Relaxed surfaces of La2O2Te (I4/mmm)

Miller indices refer to the conventional cell with roughly a = 4.2 Å, c = 13.3 Å. A slab's termination, or an adsorbate's site, needn't be the most stable one. Unless it was free, the lattice is the bulk crystal's, which may come from another functional.

A (001) slab (8 La, 8 O and 4 Te atoms), relaxed in r2SCAN+rVV10:
20
Lattice="5.8802 0 0 0 5.8802 0 0 0 28.8814" pbc="T T F"
Te 0 0 8.289
La 2.94 0 10.036
La 0 2.94 10.036
O 1.51 1.51 11.206
O 4.371 1.51 11.206
O 1.51 4.371 11.206
O 4.371 4.371 11.206
La 0 0 12.289
La 2.94 2.94 12.462
Te 2.94 0 14.441
Te 0 2.94 14.441
La 0 0 16.42
La 2.94 2.94 16.592
O 1.43 1.43 17.676
O 4.45 1.43 17.676
O 1.43 4.45 17.676
O 4.45 4.45 17.676
La 2.94 0 18.845
La 0 2.94 18.845
Te 2.94 2.94 20.593

A (103) slab (10 La, 10 O and 5 Te atoms), relaxed in r2SCAN+rVV10:
25
Lattice="4.1579 0 0 -2.079 9.0957 0 0 0 29.2593" pbc="T T F"
O 2.08 2.361 8.059
La 2.08 0.083 8.724
Te 2.08 6.338 8.718
La 0.001 3.213 8.756
O 0.001 0.971 9.448
O 0.001 8.706 10.978
Te 2.079 3.402 11.628
La 0 6.371 11.555
La 0.001 0.432 11.806
O 2.079 7.248 12.421
O 0 5.803 13.891
Te 2.079 0.543 14.63
La 0 3.528 14.553
La 2.079 6.653 14.706
O 2.079 4.378 15.369
O 0 2.933 16.838
La -0.001 0.653 17.453
Te 0 6.779 17.632
La 2.079 3.81 17.704
O 2.078 1.474 18.281
O -0.001 0.114 19.811
La 2.078 1.002 20.535
Te -0.001 3.843 20.541
La 2.078 6.968 20.504
O -0.001 7.82 21.2

A (105) slab (24 La, 24 O and 12 Te atoms), relaxed in r2SCAN+rVV10:
60
Lattice="8.3159 0 0 -2.079 12.3242 0 0 0 29.0421" pbc="T T F"
Te 0.003 0.478 8.007
O 2.061 5.346 8.657
O 6.258 5.343 8.659
La 1.98 3.038 8.768
La 6.339 3.036 8.769
O 4.159 3.504 9.528
La 4.161 5.954 9.532
La 0.002 6.064 9.577
O 0.001 3.696 9.761
Te 2.084 8.876 10.178
Te 6.226 8.779 10.251
O 2.093 1.787 10.725
O 6.224 1.783 10.724
La -0.07 11.624 10.743
La 4.227 11.62 10.745
O 2.079 12.311 11.644
La 4.16 2.36 11.73
La -0.001 2.355 11.774
O -2.079 12.323 11.806
Te 2.102 5.314 12.314
Te 6.212 5.264 12.337
O -0.013 10.621 12.873
O 4.17 10.616 12.873
La -0.002 8.225 12.959
La 4.159 8.208 12.96
La 2.081 11.209 13.822
La 6.234 11.196 13.91
O 2.08 8.865 13.977
O 6.236 8.856 14
Te 2.093 1.82 14.515
Te 6.223 1.786 14.527
O 0.001 7.074 15.042
La 0.003 4.734 15.132
O 4.157 7.065 15.065
La 4.156 4.722 15.22
La 2.078 7.722 16.082
La 6.239 7.705 16.083
O 2.067 5.314 16.169
O 6.25 5.309 16.169
Te 4.135 10.616 16.728
Te 0.025 10.667 16.706
O 0 3.608 17.236
La 4.156 1.246 17.312
La 0.001 1.252 17.268
O 4.158 3.62 17.398
O 2.092 1.823 18.319
O 6.223 1.819 18.317
La 2.01 4.31 18.297
La 6.307 4.306 18.299
Te 0.011 7.151 18.791
Te 4.153 7.055 18.864
O 6.235 12.234 19.281
O 4.157 0.103 19.514
La 6.235 9.867 19.465
La 2.076 9.976 19.51
La 1.977 0.571 20.273
La 6.336 0.568 20.274
O -0.021 10.587 20.383
O 4.176 10.585 20.385
Te -0.003 3.129 21.035

A (102) slab (12 La, 12 O and 6 Te atoms), relaxed in r2SCAN+rVV10:
30
Lattice="4.1579 0 0 0 15.6361 0 0 0 25.7212" pbc="T T F"
La 0 6.958 8.037
O 2.079 7.9 8.385
Te 2.079 4.353 8.561
O 2.079 0.526 8.67
La 0 1.499 9.208
La 2.079 14.077 9.751
O 0 7.256 10.241
Te 0 11.281 10.202
O 0 15.085 10.306
La 2.079 8.331 10.717
La 0 5.116 11.416
O 2.079 6.209 11.967
O 2.079 14.053 12.042
Te 2.079 2.265 12.052
La 0 15.06 12.73
La 2.079 11.868 12.991
Te 0 9.026 13.669
O 0 12.875 13.679
O 0 5.082 13.755
La 2.079 6.176 14.305
La 0 2.961 15.004
O 2.079 11.843 15.415
Te 2.079 0.01 15.519
O 2.079 4.036 15.48
La 0 12.851 15.97
La 2.079 9.793 16.513
O 0 10.766 17.051
Te 0 6.939 17.16
O 0 3.392 17.337
La 2.079 4.334 17.684

A (001) slab (12 La, 12 O and 6 Te atoms), relaxed in r2SCAN+rVV10 with the first 12 atoms held:
30
Lattice="5.8802 0 0 0 5.8802 0 0 0 35.5021" pbc="T T F"
Te 2.94 0 14.441
Te 0 2.94 14.441
La 0 0 16.549
La 2.94 2.94 16.549
O 1.47 1.47 17.751
O 4.41 1.47 17.751
O 1.47 4.41 17.751
O 4.41 4.41 17.751
La 2.94 0 18.953
La 0 2.94 18.953
Te 0 0 21.061
Te 2.94 2.94 21.061
Te 0 0 8.296
La 2.94 0 10.045
La 0 2.94 10.045
O 1.508 1.508 11.215
O 4.372 1.508 11.215
O 1.508 4.372 11.215
O 4.372 4.372 11.215
La 0 0 12.31
La 2.94 2.94 12.46
La 2.94 0 23.042
La 0 2.94 23.192
O 1.508 1.432 24.287
O 4.372 1.432 24.287
O 1.508 4.448 24.287
O 4.372 4.448 24.287
La 0 0 25.457
La 2.94 2.94 25.457
Te 0 2.94 27.206
